Relaxed structures: Ba2YO3F

In Ba2YO3F, every Y atom was replaced by Sc, In or La. Each began in the structure of Ba2YO3F, and the atoms and the lattice relaxed within its symmetry.

Ba2YO3F (P4/nmm), relaxed in PBEsol:
{"group": "P4/nmm", "origin": 2, "cell": {"a": 4.338, "c": 13.514}, "sites": [["Ba", "2c", 0.25, 0.25, 0.6201], ["Ba", "2c", 0.25, 0.25, 0.8979], ["F", "2c", 0.25, 0.25, 0.4262], ["O", "2c", 0.25, 0.25, 0.0803], ["O", "4f", 0.25, 0.75, 0.2648], ["Y", "2c", 0.25, 0.25, 0.2405]]}

Ba2YO3F (P4/nmm), relaxed in r2SCAN+D3(BJ):
{"group": "P4/nmm", "origin": 2, "cell": {"a": 4.351, "c": 13.622}, "sites": [["Ba", "2c", 0.25, 0.25, 0.6194], ["Ba", "2c", 0.25, 0.25, 0.8981], ["F", "2c", 0.25, 0.25, 0.4253], ["O", "2c", 0.25, 0.25, 0.0808], ["O", "4f", 0.25, 0.75, 0.2646], ["Y", "2c", 0.25, 0.25, 0.2404]]}

Ba2YO3F (P4/nmm), relaxed in HSEsol:
{"group": "P4/nmm", "origin": 2, "cell": {"a": 4.326, "c": 13.478}, "sites": [["Ba", "2c", 0.25, 0.25, 0.6203], ["Ba", "2c", 0.25, 0.25, 0.8981], ["F", "2c", 0.25, 0.25, 0.4257], ["O", "2c", 0.25, 0.25, 0.0807], ["O", "4f", 0.25, 0.75, 0.2645], ["Y", "2c", 0.25, 0.25, 0.2407]]}

Ba2ScO3F (P4/nmm), relaxed in PBEsol:
{"group": "P4/nmm", "origin": 2, "cell": {"a": 4.109, "c": 13.551}, "sites": [["Ba", "2c", 0.25, 0.25, 0.621], ["Ba", "2c", 0.25, 0.25, 0.8961], ["F", "2c", 0.25, 0.25, 0.4217], ["O", "2c", 0.25, 0.25, 0.0885], ["O", "4f", 0.25, 0.75, 0.257], ["Sc", "2c", 0.25, 0.25, 0.2352]]}

Ba2ScO3F (P4/nmm), relaxed in r2SCAN+D3(BJ):
{"group": "P4/nmm", "origin": 2, "cell": {"a": 4.123, "c": 13.631}, "sites": [["Ba", "2c", 0.25, 0.25, 0.6202], ["Ba", "2c", 0.25, 0.25, 0.8963], ["F", "2c", 0.25, 0.25, 0.4207], ["O", "2c", 0.25, 0.25, 0.0892], ["O", "4f", 0.25, 0.75, 0.2572], ["Sc", "2c", 0.25, 0.25, 0.2356]]}

Ba2ScO3F (P4/nmm), relaxed in HSEsol:
{"group": "P4/nmm", "origin": 2, "cell": {"a": 4.096, "c": 13.511}, "sites": [["Ba", "2c", 0.25, 0.25, 0.621], ["Ba", "2c", 0.25, 0.25, 0.8964], ["F", "2c", 0.25, 0.25, 0.4206], ["O", "2c", 0.25, 0.25, 0.0891], ["O", "4f", 0.25, 0.75, 0.2572], ["Sc", "2c", 0.25, 0.25, 0.2357]]}

Ba2InO3F (P4/nmm), relaxed in PBEsol:
{"group": "P4/nmm", "origin": 2, "cell": {"a": 4.161, "c": 13.783}, "sites": [["Ba", "2c", 0.25, 0.25, 0.6198], ["Ba", "2c", 0.25, 0.25, 0.8976], ["F", "2c", 0.25, 0.25, 0.4267], ["In", "2c", 0.25, 0.25, 0.2333], ["O", "2c", 0.25, 0.25, 0.0803], ["O", "4f", 0.25, 0.75, 0.2596]]}

Ba2InO3F (P4/nmm), relaxed in r2SCAN+D3(BJ):
{"group": "P4/nmm", "origin": 2, "cell": {"a": 4.165, "c": 13.867}, "sites": [["Ba", "2c", 0.25, 0.25, 0.6193], ["Ba", "2c", 0.25, 0.25, 0.8978], ["F", "2c", 0.25, 0.25, 0.4255], ["In", "2c", 0.25, 0.25, 0.2339], ["O", "2c", 0.25, 0.25, 0.0819], ["O", "4f", 0.25, 0.75, 0.2594]]}

Ba2InO3F (P4/nmm), relaxed in HSEsol:
{"group": "P4/nmm", "origin": 2, "cell": {"a": 4.133, "c": 13.752}, "sites": [["Ba", "2c", 0.25, 0.25, 0.6201], ["Ba", "2c", 0.25, 0.25, 0.8977], ["F", "2c", 0.25, 0.25, 0.4262], ["In", "2c", 0.25, 0.25, 0.2333], ["O", "2c", 0.25, 0.25, 0.0816], ["O", "4f", 0.25, 0.75, 0.259]]}

Ba2LaO3F (P4/nmm), unstable to distortion according to a learned potential, relaxed in PBEsol:
{"group": "P4/nmm", "origin": 2, "cell": {"a": 4.517, "c": 13.822}, "sites": [["Ba", "2c", 0.25, 0.25, 0.6177], ["Ba", "2c", 0.25, 0.25, 0.9003], ["F", "2c", 0.25, 0.25, 0.4337], ["La", "2c", 0.25, 0.25, 0.2415], ["O", "2c", 0.25, 0.25, 0.0712], ["O", "4f", 0.25, 0.75, 0.2739]]}

Ba2LaO3F (P4/nmm), unstable to distortion according to a learned potential, relaxed in r2SCAN+D3(BJ):
{"group": "P4/nmm", "origin": 2, "cell": {"a": 4.535, "c": 13.937}, "sites": [["Ba", "2c", 0.25, 0.25, 0.6173], ["Ba", "2c", 0.25, 0.25, 0.9003], ["F", "2c", 0.25, 0.25, 0.433], ["La", "2c", 0.25, 0.25, 0.2409], ["O", "2c", 0.25, 0.25, 0.0712], ["O", "4f", 0.25, 0.75, 0.2733]]}

Ba2LaO3F (P4/nmm), unstable to distortion according to a learned potential, relaxed in HSEsol:
{"group": "P4/nmm", "origin": 2, "cell": {"a": 4.523, "c": 13.744}, "sites": [["Ba", "2c", 0.25, 0.25, 0.6185], ["Ba", "2c", 0.25, 0.25, 0.9], ["F", "2c", 0.25, 0.25, 0.4337], ["La", "2c", 0.25, 0.25, 0.2415], ["O", "2c", 0.25, 0.25, 0.0715], ["O", "4f", 0.25, 0.75, 0.2727]]}

Ba2ScO3F (P4/nmm), held on the lattice of Ba2YO3F, relaxed in HSE06:
{"group": "P4/nmm", "origin": 2, "cell": {"a": 4.367, "c": 13.629}, "sites": [["Ba", "2c", 0.25, 0.25, 0.6273], ["Ba", "2c", 0.25, 0.25, 0.8955], ["F", "2c", 0.25, 0.25, 0.4194], ["O", "2c", 0.25, 0.25, 0.0897], ["O", "4f", 0.25, 0.75, 0.2532], ["Sc", "2c", 0.25, 0.25, 0.234]]}

Ba2ScO3F (P4/nmm), held on the lattice of Ba2YO3F, relaxed in PBEsol:
{"group": "P4/nmm", "origin": 2, "cell": {"a": 4.338, "c": 13.514}, "sites": [["Ba", "2c", 0.25, 0.25, 0.6262], ["Ba", "2c", 0.25, 0.25, 0.8948], ["F", "2c", 0.25, 0.25, 0.42], ["O", "2c", 0.25, 0.25, 0.0894], ["O", "4f", 0.25, 0.75, 0.2541], ["Sc", "2c", 0.25, 0.25, 0.2351]]}

Ba2ScO3F (P4/nmm), held on the lattice of Ba2YO3F, relaxed in r2SCAN+D3(BJ):
{"group": "P4/nmm", "origin": 2, "cell": {"a": 4.351, "c": 13.623}, "sites": [["Ba", "2c", 0.25, 0.25, 0.6254], ["Ba", "2c", 0.25, 0.25, 0.895], ["F", "2c", 0.25, 0.25, 0.419], ["O", "2c", 0.25, 0.25, 0.0902], ["O", "4f", 0.25, 0.75, 0.2544], ["Sc", "2c", 0.25, 0.25, 0.2354]]}

Ba2ScO3F (P4/nmm), held on the lattice of Ba2YO3F, relaxed in HSEsol:
{"group": "P4/nmm", "origin": 2, "cell": {"a": 4.326, "c": 13.481}, "sites": [["Ba", "2c", 0.25, 0.25, 0.6267], ["Ba", "2c", 0.25, 0.25, 0.8953], ["F", "2c", 0.25, 0.25, 0.418], ["O", "2c", 0.25, 0.25, 0.0899], ["O", "4f", 0.25, 0.75, 0.2543], ["Sc", "2c", 0.25, 0.25, 0.2355]]}
